Relaxed structures from a DFT study of the gas-phase reaction HfI4 + cyclo[OSiH2OSiH2] → Hf(OSiH2OSiH2I)I3; second reactant: a molecular model of a siloxane ring of two Si, surface modeled: silica

They can include metastable forms and fragments. Learned potentials proposed many of the starting structures.

A free molecule (4 H, 1 Hf, 4 I, 2 O and 2 Si atoms, singlet), relaxed in ωB97X-D3(BJ):
13
pbc="F F F"
Hf 2.072 -0.324 0.15
I 4.173 0.746 -1.099
I 1.764 1.471 2.123
I 3.059 -2.799 0.579
O 0.729 -0.091 -1.199
Si -0.776 0.346 -1.649
H -1.436 -0.801 -2.31
H -0.732 1.544 -2.51
O -1.638 0.747 -0.3
Si -1.922 0.154 1.18
H -1.661 1.157 2.225
H -3.27 -0.439 1.278
I -0.36 -1.712 1.534

The reactants' complex (4 H, 1 Hf, 4 I, 2 O and 2 Si atoms, singlet), relaxed in ωB97X-D3(BJ):
13
pbc="F F F"
Hf 1.002 0.997 1.313
I -1.2 0.498 2.832
I 1.608 2.532 -0.849
I 2.188 2.588 3.097
I 2.529 -1.173 1.287
O -0.333 0.132 -0.183
Si -0.078 -0.193 -1.858
H 1.295 -0.627 -2.15
H -0.605 0.864 -2.731
O -1.148 -1.46 -1.68
Si -1.451 -1.176 -0.065
H -0.978 -2.254 0.814
H -2.83 -0.727 0.172
